Relaxed structures: F-43m SiGe(110) on F-43m CdTe(110)

3 cells of SiGe(110) on 2 of CdTe(110), with [1-1-2] along [001]; the film is strained by −3.6% and −3.6% in the plane and +2.6% along its normal. The learned potential PET-MAD placed the film on the substrate, for up to three pairs of terminations. DFT then relaxed up to 6 Å on each side of the interface, with the rest of the substrate held and the rest of the film rigid, and the same atoms of each slab alone.

The strained slab of F-43m SiGe(110) alone (Ge36H6Si36), relaxed in r2SCAN+rVV10:
78
Lattice="0 6.5269 0 -9.2304 0 0 0 0 38.4" pbc="T T F"
Ge -3.762 2.066 7.381
Ge -6.839 4.241 7.381
Ge -0.685 6.417 7.381
Si -2.897 0.02 8.24
Si -5.974 2.196 8.24
Si -9.051 4.371 8.24
Si -0.149 0.65 9.666
Si -3.226 2.825 9.666
Si -6.303 5.001 9.666
Ge -7.012 0.741 9.787
Ge -0.859 2.917 9.787
Ge -3.936 5.093 9.787
Ge -3.929 1.841 11.743
Ge -7.006 4.016 11.743
Ge -0.853 6.192 11.743
Si -6.274 1.781 11.798
Si -0.12 3.956 11.798
Si -3.197 6.132 11.798
Ge -7.022 0.732 13.78
Si -0.128 0.689 13.78
Si -3.205 2.865 13.78
Ge -0.869 2.908 13.78
Si -6.282 5.04 13.78
Ge -3.945 5.084 13.78
Si -6.282 1.777 15.787
Ge -3.945 1.82 15.787
Ge -7.022 3.996 15.787
Si -0.128 3.952 15.787
Si -3.205 6.128 15.787
Ge -0.869 6.171 15.787
Ge -7.022 0.732 17.794
Si -0.128 0.689 17.794
Si -3.205 2.865 17.794
Ge -0.869 2.908 17.794
Si -6.282 5.04 17.794
Ge -3.945 5.084 17.794
Si -6.282 1.777 19.801
Ge -3.945 1.82 19.802
Ge -7.022 3.996 19.802
Si -0.128 3.952 19.801
Si -3.205 6.128 19.801
Ge -0.869 6.171 19.802
Ge -7.022 0.732 21.809
Si -0.128 0.689 21.808
Si -3.205 2.865 21.808
Ge -0.869 2.908 21.809
Si -6.282 5.04 21.808
Ge -3.945 5.084 21.809
Si -6.282 1.777 23.815
Ge -3.945 1.82 23.816
Ge -7.022 3.996 23.816
Si -0.128 3.952 23.815
Si -3.205 6.128 23.815
Ge -0.869 6.171 23.816
Ge -7.019 0.732 25.815
Si -0.127 0.69 25.817
Si -3.204 2.866 25.817
Ge -0.866 2.907 25.815
Si -6.281 5.041 25.817
Ge -3.942 5.083 25.815
Si -6.283 1.772 27.821
Ge -3.938 1.823 27.819
Si -0.129 3.948 27.821
Ge -7.015 3.998 27.819
Si -3.206 6.123 27.821
Ge -0.862 6.174 27.819
Ge -7.026 0.725 29.812
Si -0.129 0.689 29.823
Si -3.206 2.865 29.823
Ge -0.873 2.901 29.812
Si -6.283 5.04 29.823
Ge -3.949 5.077 29.812
H -6.476 1.506 31.015
H -3.752 2.096 30.978
H -0.322 3.682 31.015
H -6.829 4.272 30.978
H -3.399 5.857 31.015
H -0.675 6.447 30.978
